Relaxed crystal structures

Si3H (P-3m1), relaxed in r2SCAN+D3:
{"group": "P-3m1", "cell": {"a": 3.832, "c": 11.233}, "sites": [["Si", "2d", "1/3", "2/3", 0.0354], ["Si", "2d", "1/3", "2/3", 0.2458], ["Si", "2d", "1/3", "2/3", 0.6864], ["H", "2d", "1/3", "2/3", 0.5537]]}

BaGa2H2 (P-3m1), relaxed in r2SCAN+D3:
{"group": "P-3m1", "cell": {"a": 4.492, "c": 4.908}, "sites": [["Ba", "1a", 0, 0, 0], ["Ga", "2d", "1/3", "2/3", 0.4681], ["H", "2d", "1/3", "2/3", 0.1281]]}

BaGaSiH (P-3m1), relaxed in r2SCAN+D3:
{"group": "P-3m1", "cell": {"a": 4.259, "c": 10.442}, "sites": [["Ba", "1a", 0, 0, 0], ["Ba", "1b", 0, 0, 0.5], ["Si", "2d", "1/3", "2/3", 0.2178], ["Ga", "2d", "2/3", "1/3", 0.2655], ["H", "2d", "2/3", "1/3", 0.4272]]}

BaGaSiH (P3m1), relaxed in r2SCAN+D3:
{"group": "P3m1", "cell": {"a": 4.252, "c": 5.206}, "sites": [["Ba", "1a", 0, 0, 0], ["Si", "1b", "1/3", "2/3", 0.4569], ["Ga", "1c", "2/3", "1/3", 0.5413], ["H", "1c", "2/3", "1/3", 0.8726]]}

BaAlSiH (P-3m1), relaxed in r2SCAN+D3:
{"group": "P-3m1", "cell": {"a": 4.299, "c": 10.538}, "sites": [["Ba", "1a", 0, 0, 0], ["Ba", "1b", 0, 0, 0.5], ["Si", "2d", "1/3", "2/3", 0.2184], ["Al", "2d", "2/3", "1/3", 0.2643], ["H", "2d", "2/3", "1/3", 0.4255]]}

SrAlSiH (P-3m1), relaxed in HSE06+D3:
{"group": "P-3m1", "cell": {"a": 4.159, "c": 9.754}, "sites": [["Sr", "1a", 0, 0, 0], ["Sr", "1b", 0, 0, 0.5], ["Si", "2d", "1/3", "2/3", 0.2133], ["Al", "2d", "2/3", "1/3", 0.2662], ["H", "2d", "2/3", "1/3", 0.4413]]}

SrGaSiH (P-3m1), relaxed in r2SCAN+D3:
{"group": "P-3m1", "cell": {"a": 4.146, "c": 9.928}, "sites": [["Sr", "1a", 0, 0, 0], ["Sr", "1b", 0, 0, 0.5], ["Si", "2d", "1/3", "2/3", 0.214], ["Ga", "2d", "2/3", "1/3", 0.2691], ["H", "2d", "2/3", "1/3", 0.4412]]}

SrAlSiH (P-3m1), relaxed in r2SCAN+D3:
{"group": "P-3m1", "cell": {"a": 4.192, "c": 10.005}, "sites": [["Sr", "1a", 0, 0, 0], ["Sr", "1b", 0, 0, 0.5], ["Si", "2d", "1/3", "2/3", 0.2132], ["Al", "2d", "2/3", "1/3", 0.2656], ["H", "2d", "2/3", "1/3", 0.4371]]}

Rb2Zn4As3H (P-3m1), relaxed in r2SCAN+D3:
{"group": "P-3m1", "cell": {"a": 4.145, "c": 15.308}, "sites": [["As", "1a", 0, 0, 0], ["Zn", "2d", "1/3", "2/3", 0.0682], ["As", "2d", "1/3", "2/3", 0.2263], ["Zn", "2c", 0, 0, 0.1919], ["Rb", "2d", "2/3", "1/3", 0.3881], ["H", "1b", 0, 0, 0.5]]}

BaZnAsH (P-3m1), relaxed in HSE06+D3:
{"group": "P-3m1", "cell": {"a": 4.278, "c": 10.009}, "sites": [["Ba", "1a", 0, 0, 0], ["Ba", "1b", 0, 0, 0.5], ["As", "2d", "1/3", "2/3", 0.2128], ["Zn", "2d", "2/3", "1/3", 0.2681], ["H", "2d", "2/3", "1/3", 0.4353]]}

BaSi4H2 (P-3m1), relaxed in HSE06+D3:
{"group": "P-3m1", "cell": {"a": 3.917, "c": 9.947}, "sites": [["Ba", "1a", 0, 0, 0], ["Si", "2d", "1/3", "2/3", 0.2355], ["Si", "2d", "2/3", "1/3", 0.3135], ["H", "2d", "2/3", "1/3", 0.4634]]}

Li2Ba2SiH2 (P-3m1), relaxed in HSE06+D3:
{"group": "P-3m1", "cell": {"a": 4.573, "c": 7.802}, "sites": [["Si", "1a", 0, 0, 0], ["Li", "2d", "1/3", "2/3", 0.0882], ["H", "2d", "1/3", "2/3", 0.3497], ["Ba", "2d", "2/3", "1/3", 0.2982]]}

CaAlSiH (P-3m1), relaxed in r2SCAN+D3:
{"group": "P-3m1", "cell": {"a": 4.098, "c": 9.524}, "sites": [["Ca", "1a", 0, 0, 0], ["Ca", "1b", 0, 0, 0.5], ["Si", "2d", "1/3", "2/3", 0.2055], ["Al", "2d", "2/3", "1/3", 0.2652], ["H", "2d", "2/3", "1/3", 0.4457]]}
